Relaxed structures: Cs2SeS2

In Cs2SeS2, a fraction x of the S atoms was replaced by Te. Every composition used one cell of 10 atoms with 4 of these sites, and the atoms and the lattice relaxed.

Cs4Se2TeS3 (P1), relaxed in PBEsol (GPAW):
10
Lattice="0.1161 5.6949 -3.8931 0.0576 -5.6825 -3.8757 -8.0487 -0.0434 0.1846" pbc="T T T"
Te -2.676 1.951 -5.769
S -6.645 -1.929 -5.535
Cs -1.519 -1.073 -3.978
Cs -7.873 -4.879 -3.822
Cs -4.025 4.727 -3.765
Se -5.342 -2.395 -3.749
Cs -5.756 1.09 -3.692
Se -1.348 2.446 -3.579
S -6.679 -1.967 -2.001
S -2.707 1.847 -1.912

Cs4Se2TeS3 (P1), relaxed in r2SCAN (VASP):
10
Lattice="0.0937 5.76 -4.0305 0.0523 -5.7283 -3.9843 -8.3714 -0.0305 0.1548" pbc="T T T"
Te -2.758 1.952 -5.888
S -6.888 -1.856 -5.678
Cs -1.601 -1.137 -4.112
Cs -8.202 -4.924 -3.972
Cs -4.204 4.83 -3.952
Se -5.637 -2.36 -3.893
Cs -6.027 1.177 -3.838
Se -1.461 2.439 -3.688
S -6.948 -1.93 -2.138
S -2.802 1.795 -2.041

Cs2SeTeS (Cc), relaxed in PBEsol (GPAW):
{"group": "Cc", "cell": {"a": 8.097, "b": 11.717, "c": 8.076, "beta": 95.12}, "sites": [["Cs", "4a", 0.0115, 0.0856, 0.4954], ["Cs", "4a", 0.4993, 0.0941, 0.2182], ["S", "4a", 0.271, 0.1701, 0.8344], ["Se", "4a", 0.4698, 0.2102, 0.6691], ["Te", "4a", 0.2484, 0.3343, 0.3556]]}

Cs2SeTeS (Cc), relaxed in r2SCAN (VASP):
{"group": "Cc", "cell": {"a": 8.294, "b": 11.949, "c": 8.385, "beta": 94.05}, "sites": [["Cs", "4a", 0.018, 0.0854, 0.4905], ["Cs", "4a", 0.4996, 0.1019, 0.2216], ["S", "4a", 0.273, 0.1606, 0.8356], ["Se", "4a", 0.4695, 0.2014, 0.6784], ["Te", "4a", 0.2399, 0.3425, 0.3467]]}

Cs4Se2Te3S (P1), relaxed in PBEsol (GPAW):
10
Lattice="0.0396 6.0529 -3.9667 0.165 -6.1182 -4.0617 -8.0923 0.0946 0.2188" pbc="T T T"
Te -2.833 2.016 -6.001
Te -6.61 -1.92 -5.882
Cs -1.766 -1.161 -4.165
Cs -7.921 -4.867 -3.913
Se -1.246 2.442 -3.945
Cs -3.726 4.985 -3.938
Se -5.359 -2.453 -3.625
Cs -5.649 1.112 -3.643
S -2.573 2.052 -2.175
Te -6.979 -2 -1.621

Cs4Se2Te3S (P1), relaxed in r2SCAN (VASP):
10
Lattice="0.0412 6.1444 -4.1609 0.118 -6.1652 -4.1918 -8.4678 0.0587 0.1721" pbc="T T T"
Te -2.889 1.98 -6.153
Te -6.985 -1.848 -6.089
Cs -1.913 -1.232 -4.275
Cs -8.323 -4.927 -4.137
Cs -3.926 5.056 -4.126
Se -1.426 2.41 -4.028
Se -5.653 -2.435 -3.93
Cs -5.952 1.212 -3.872
S -2.742 1.977 -2.287
Te -7.196 -1.967 -1.896

Cs2SeTe2 (Cmc21), relaxed in PBEsol (GPAW):
{"group": "Cmc2_1", "cell": {"a": 8.056, "b": 12.463, "c": 8.116}, "sites": [["Cs", "4a", 0, 0.0921, 0.0251], ["Cs", "4a", 0, 0.416, 0.7745], ["Se", "4a", 0, 0.2946, 0.3324], ["Te", "8b", 0.2388, 0.1691, 0.6476]]}

Cs2SeTe2 (Cmc21), relaxed in r2SCAN (VASP):
{"group": "Cmc2_1", "cell": {"a": 8.475, "b": 12.661, "c": 8.519}, "sites": [["Cs", "4a", 0, 0.0973, 0.0272], ["Cs", "4a", 0, 0.4045, 0.7691], ["Se", "4a", 0, 0.3054, 0.3248], ["Te", "8b", 0.2475, 0.3426, 0.1531]]}
